Relaxed structures from a DFT study of the reaction Mo(C6H6)(CO)3* → Mo(cyclo[CCHCHCHCHCH])(CO)3* + H* on Mo(110) precovered with 11.4 O per nm²

They can include metastable forms and reference structures, such as a clean host or a free molecule. Learned potentials proposed many of the starting structures, and made any amorphous part.

A slab (Mo100O20), relaxed in rev-vdW-DF2 with the first 50 atoms held:
120
Lattice="13.6343 0 0 -4.5448 12.8545 0 0 0 25" pbc="T T F"
Mo 0 0 6
Mo 2.727 0 6
Mo 5.454 0 6
Mo 8.181 0 6
Mo 10.907 0 6
Mo -0.909 2.571 6
Mo 1.818 2.571 6
Mo 4.545 2.571 6
Mo 7.272 2.571 6
Mo 9.998 2.571 6
Mo -1.818 5.142 6
Mo 0.909 5.142 6
Mo 3.636 5.142 6
Mo 6.363 5.142 6
Mo 9.089 5.142 6
Mo -2.727 7.713 6
Mo 0 7.713 6
Mo 2.727 7.713 6
Mo 5.454 7.713 6
Mo 8.181 7.713 6
Mo -3.636 10.284 6
Mo -0.909 10.284 6
Mo 1.818 10.284 6
Mo 4.545 10.284 6
Mo 7.272 10.284 6
Mo 0.909 1.286 8.226
Mo 3.636 1.286 8.226
Mo 6.363 1.286 8.226
Mo 9.089 1.286 8.226
Mo 11.816 1.286 8.226
Mo 0 3.856 8.226
Mo 2.727 3.856 8.226
Mo 5.454 3.856 8.226
Mo 8.181 3.856 8.226
Mo 10.907 3.856 8.226
Mo -0.909 6.427 8.226
Mo 1.818 6.427 8.226
Mo 4.545 6.427 8.226
Mo 7.272 6.427 8.226
Mo 9.999 6.427 8.226
Mo -1.818 8.998 8.226
Mo 0.909 8.998 8.226
Mo 3.636 8.998 8.226
Mo 6.363 8.998 8.226
Mo 9.089 8.998 8.226
Mo -2.727 11.569 8.226
Mo 0 11.569 8.226
Mo 2.727 11.569 8.226
Mo 5.454 11.569 8.226
Mo 8.181 11.569 8.226
Mo 8.194 0.052 10.436
Mo 4.589 2.545 10.434
Mo 7.282 2.609 10.398
Mo 10.012 2.574 10.441
Mo 0.915 5.057 10.433
Mo 6.361 5.159 10.446
Mo 0.021 7.644 10.445
Mo 1.864 10.263 10.446
Mo 0.956 12.832 10.445
Mo -0.889 2.525 10.457
Mo 1.866 2.498 10.464
Mo 3.661 5.109 10.49
Mo 11.811 5.11 10.462
Mo 9.084 5.151 10.456
Mo 2.772 7.683 10.496
Mo 5.434 7.718 10.514
Mo 8.172 7.733 10.466
Mo 10.906 7.696 10.467
Mo -0.873 10.226 10.469
Mo -3.615 10.266 10.473
Mo 4.544 10.301 10.473
Mo 7.274 10.292 10.457
Mo -4.517 12.824 10.467
Mo -1.756 12.796 10.479
Mo 6.377 12.842 10.463
Mo 3.837 1.051 12.638
Mo 9.104 1.417 12.567
Mo 6.488 1.486 12.641
Mo 5.543 3.914 12.605
Mo 8.301 3.931 12.627
Mo 1.827 6.038 12.646
Mo 2.736 11.811 12.644
Mo 1.032 1.146 12.715
Mo 11.873 1.311 12.721
Mo 2.899 3.551 12.716
Mo 0.109 3.691 12.697
Mo 11.014 3.869 12.656
Mo -0.846 6.284 12.712
Mo 10.065 6.429 12.718
Mo 7.313 6.514 12.679
Mo 0.977 8.618 12.653
Mo -1.728 8.854 12.724
Mo 9.157 8.984 12.726
Mo 6.404 9.125 12.688
Mo 0.136 11.188 12.671
Mo -2.603 11.446 12.734
Mo 8.268 11.563 12.712
Mo 5.452 11.718 12.669
Mo 3.562 9.315 12.795
Mo 4.34 6.656 13.055
O 5.49 0.038 13.655
O 2.592 7.671 13.709
O 1.891 10.244 13.677
O 10.338 0.501 13.839
O 5.837 5.548 13.761
O 2.448 0.244 13.86
O 13.199 0.352 13.895
O 1.471 2.777 13.889
O 12.254 2.931 13.9
O 3.225 5.189 13.878
O 0.436 5.309 13.908
O 11.341 5.434 13.899
O 8.618 5.463 13.852
O -0.418 7.888 13.922
O 10.458 8.031 13.923
O 7.683 8.13 13.881
O 4.938 8.392 13.895
O -1.277 10.479 13.915
O 9.572 10.623 13.905
O 6.739 10.787 13.863
